Relaxed structures: Fm-3m ScSe(100) on P4/nmm WO3(001)

2 cells of ScSe(100) on 1 of WO3(001), with [010] along [100]; the film is strained by −2.8% and −2.8% in the plane and +0.9% along its normal. The learned potential PET-MAD placed the film on the substrate, for up to three pairs of terminations. DFT then relaxed up to 6 Å on each side of the interface, with the rest of the substrate held and the rest of the film rigid, and the same atoms of each slab alone.

The interface (36 O, 10 Sc, 10 Se and 12 W atoms), relaxed in r2SCAN+rVV10:
68
Lattice="5.3025 0 0 0 5.3025 0 0 0 50.4" pbc="T T F"
O 0 2.65 6.909
W 0.006 2.653 8.594
O 1.351 1.299 8.869
O 3.949 1.298 8.871
O 1.346 4.006 8.859
O 3.942 3.998 8.859
W 2.656 0.001 9.285
O 5.3 2.655 10.917
O 2.653 5.3 11.003
W 0 2.651 12.672
O 1.326 1.326 12.928
O 3.977 1.326 12.928
O 1.326 3.977 12.928
O 3.977 3.977 12.928
W 2.651 0 13.185
O 0 2.651 14.839
O 2.651 0 14.938
W 0 2.651 16.592
O 1.326 1.326 16.849
O 3.977 1.326 16.849
O 1.326 3.977 16.849
O 3.977 3.977 16.849
W 2.651 0 17.105
O 0 2.651 18.759
O 2.651 0 18.858
W 0 2.651 20.512
O 1.326 1.326 20.769
O 3.977 1.326 20.769
O 1.326 3.977 20.769
O 3.977 3.977 20.769
W 2.651 0 21.026
O 0 2.651 22.68
O 2.651 0 22.779
W 0 2.651 24.433
O 1.326 1.326 24.689
O 3.977 1.326 24.689
O 1.326 3.977 24.689
O 3.977 3.977 24.689
W 2.641 5.292 24.861
O 0.167 2.813 26.606
O 2.571 5.223 26.734
W 5.294 2.642 28.305
O 4.003 1.357 28.444
W 2.676 0.025 28.648
O 1.294 1.333 28.69
O 3.99 3.949 28.684
O 1.253 3.898 29.237
O 2.93 0.271 30.547
Sc 1.524 4.165 31.21
Sc 3.595 0.933 32.31
Se 0.943 1.256 32.375
Se 3.92 3.583 32.371
Se 3.684 1.019 35.119
Sc 1.027 1.057 35.1
Se 1.066 3.704 35.101
Sc 3.722 3.665 35.099
Se 1.06 1.049 37.871
Sc 3.712 1.049 37.871
Sc 1.06 3.7 37.871
Se 3.712 3.7 37.871
Se 3.706 1.038 40.525
Se 1.055 3.689 40.525
Sc 1.057 1.037 40.736
Sc 3.708 3.688 40.736
Sc 3.705 1.044 43.104
Sc 1.053 3.695 43.104
Se 1.053 1.042 43.542
Se 3.704 3.693 43.542

The strained slab of Fm-3m ScSe(100) alone (10 Sc and 10 Se atoms), relaxed in r2SCAN+rVV10:
20
Lattice="5.3025 0 0 0 5.3025 0 0 0 25.6" pbc="T T F"
Se 1.098 1.079 6.84
Se 3.749 3.73 6.84
Sc 3.749 1.079 7.488
Sc 1.098 3.73 7.488
Sc 1.098 1.079 9.606
Sc 3.749 3.73 9.606
Se 3.749 1.079 10.139
Se 1.098 3.73 10.139
Se 1.099 1.083 12.813
Sc 3.75 1.083 12.813
Sc 1.099 3.734 12.813
Se 3.75 3.734 12.813
Se 3.745 1.072 15.466
Se 1.094 3.723 15.466
Sc 1.095 1.071 15.678
Sc 3.746 3.722 15.678
Sc 3.743 1.078 18.046
Sc 1.092 3.729 18.046
Se 1.091 1.076 18.483
Se 3.742 3.728 18.483
